Relaxed crystal structures

LaAu2Zn4 (P42/mnm), relaxed in r2SCAN:
{"group": "P4_2/mnm", "cell": {"a": 7.799, "c": 4.267}, "sites": [["La", "2a", 0, 0, 0], ["Au", "4f", 0.2858, 0.2858, 0], ["Zn", "8i", 0.1477, 0.5884, 0]]}

Pa2AuZn3 (Fmmm), relaxed in r2SCAN:
{"group": "Fmmm", "cell": {"a": 6.279, "b": 9.276, "c": 16.05}, "sites": [["Pa", "8f", 0.25, 0.25, 0.25], ["Pa", "8g", 0.2399, 0, 0], ["Au", "8i", 0, 0, 0.1679], ["Zn", "8i", 0, 0, 0.3367], ["Zn", "16m", 0, 0.2442, 0.4182]]}

Cu2Au2Zn7 (C2/m), relaxed in r2SCAN:
{"group": "C2/m", "cell": {"a": 6.569, "b": 7.448, "c": 6.649, "beta": 101.95}, "sites": [["Cu", "4i", 0.3822, 0, 0.6344], ["Au", "4g", 0, 0.3068, 0], ["Zn", "2c", 0, 0, 0.5], ["Zn", "4i", 0.1478, 0, 0.8968], ["Zn", "8j", 0.2095, 0.3088, 0.6818]]}

LaAuZn3 (Cmcm), relaxed in r2SCAN:
{"group": "Cmcm", "cell": {"a": 6.396, "b": 10.502, "c": 5.945}, "sites": [["La", "4c", 0, 0.2697, 0.25], ["Au", "4c", 0, 0.6089, 0.25], ["Zn", "4c", 0, 0.8528, 0.25], ["Zn", "8e", 0.2103, 0, 0]]}

Ba2AuZn3 (Fmmm), relaxed in r2SCAN:
{"group": "Fmmm", "cell": {"a": 9.111, "b": 9.211, "c": 16.012}, "sites": [["Ba", "8f", 0.25, 0.25, 0.25], ["Ba", "8g", 0.243, 0, 0], ["Au", "8i", 0, 0, 0.1674], ["Zn", "8i", 0, 0, 0.3347], ["Zn", "16m", 0, 0.2469, 0.4174]]}

Ba2AuZn3 (Cm), relaxed in r2SCAN:
{"group": "Cm", "cell": {"a": 11.296, "b": 4.92, "c": 7.906, "beta": 134.9}, "sites": [["Ba", "2a", 0.25, 0, 0.69], ["Ba", "2a", 0.7496, 0, 0.3025], ["Au", "2a", 0.0642, 0, 0.901], ["Zn", "2a", 0.4232, 0, 0.2515], ["Zn", "2a", 0.5779, 0, 0.7359], ["Zn", "2a", 0.9217, 0, 0.082]]}

Th2AuZn3 (Fmmm), relaxed in r2SCAN:
{"group": "Fmmm", "cell": {"a": 7.205, "b": 9.115, "c": 15.861}, "sites": [["Th", "8f", 0.25, 0.25, 0.25], ["Th", "8g", 0.2386, 0, 0], ["Au", "8i", 0, 0, 0.1689], ["Zn", "8i", 0, 0, 0.3383], ["Zn", "16m", 0, 0.2436, 0.4184]]}
